Relaxed structures from a DFT study of the reaction N2H4* → 2 NH2* on Mo(110) precovered with 7.1 NH per nm²

They can include metastable forms and reference structures, such as a clean host or a free molecule. Learned potentials proposed many of the starting structures, and made any amorphous part.

A slab (H8Mo64N8), relaxed in rev-vdW-DF2 with the first 32 atoms held:
80
Lattice="10.9074 0 0 -3.6358 10.2836 0 0 0 22.5" pbc="T T F"
Mo 0 0 6
Mo 2.727 0 6
Mo 5.454 0 6
Mo 8.181 0 6
Mo -0.909 2.571 6
Mo 1.818 2.571 6
Mo 4.545 2.571 6
Mo 7.272 2.571 6
Mo -1.818 5.142 6
Mo 0.909 5.142 6
Mo 3.636 5.142 6
Mo 6.363 5.142 6
Mo -2.727 7.713 6
Mo 0 7.713 6
Mo 2.727 7.713 6
Mo 5.454 7.713 6
Mo 0.909 1.285 8.226
Mo 3.636 1.285 8.226
Mo 6.363 1.285 8.226
Mo 9.089 1.285 8.226
Mo 0 3.856 8.226
Mo 2.727 3.856 8.226
Mo 5.454 3.856 8.226
Mo 8.181 3.856 8.226
Mo -0.909 6.427 8.226
Mo 1.818 6.427 8.226
Mo 4.545 6.427 8.226
Mo 7.272 6.427 8.226
Mo -1.818 8.998 8.226
Mo 0.909 8.998 8.226
Mo 3.636 8.998 8.226
Mo 6.363 8.998 8.226
Mo 5.454 0.018 10.445
Mo 4.577 2.579 10.433
Mo 7.299 2.579 10.424
Mo 9.973 2.598 10.399
Mo -1.801 5.098 10.416
Mo 0.91 5.166 10.439
Mo -0.026 7.701 10.428
Mo 2.709 0.019 10.505
Mo 10.873 0.026 10.488
Mo 1.81 2.59 10.507
Mo 6.376 5.132 10.461
Mo 3.614 5.163 10.479
Mo 2.712 7.722 10.474
Mo 5.439 7.715 10.525
Mo 8.18 7.696 10.458
Mo 4.525 10.266 10.46
Mo 6.226 1.304 12.621
Mo 0.711 1.409 12.621
Mo 2.866 3.838 12.615
Mo 5.487 3.807 12.58
Mo 8.331 3.758 12.616
Mo 7.404 6.31 12.614
Mo -0.934 6.55 12.63
Mo 0.845 8.952 12.638
Mo 8.898 1.105 12.681
Mo 3.52 1.305 12.74
Mo 0.119 4.126 12.688
Mo 4.645 6.416 12.733
Mo 6.37 8.892 12.71
Mo -1.879 9.128 12.739
Mo 1.916 6.491 12.79
Mo 3.5 9.003 12.826
N 9.98 2.595 13.731
N 6.168 7.217 13.941
N 1.966 10.132 13.948
N 2.024 0.543 13.969
N 1.612 4.761 13.982
N -0.525 8.077 13.975
N 5.066 9.837 14.019
N 3.335 7.294 14.062
H 9.968 2.593 14.76
H 2.081 0.497 14.993
H 1.697 4.742 15.005
H 6.093 7.255 14.963
H -0.462 8.061 15
H 5.059 9.825 15.045
H 1.915 10.159 14.974
H 3.388 7.276 15.088
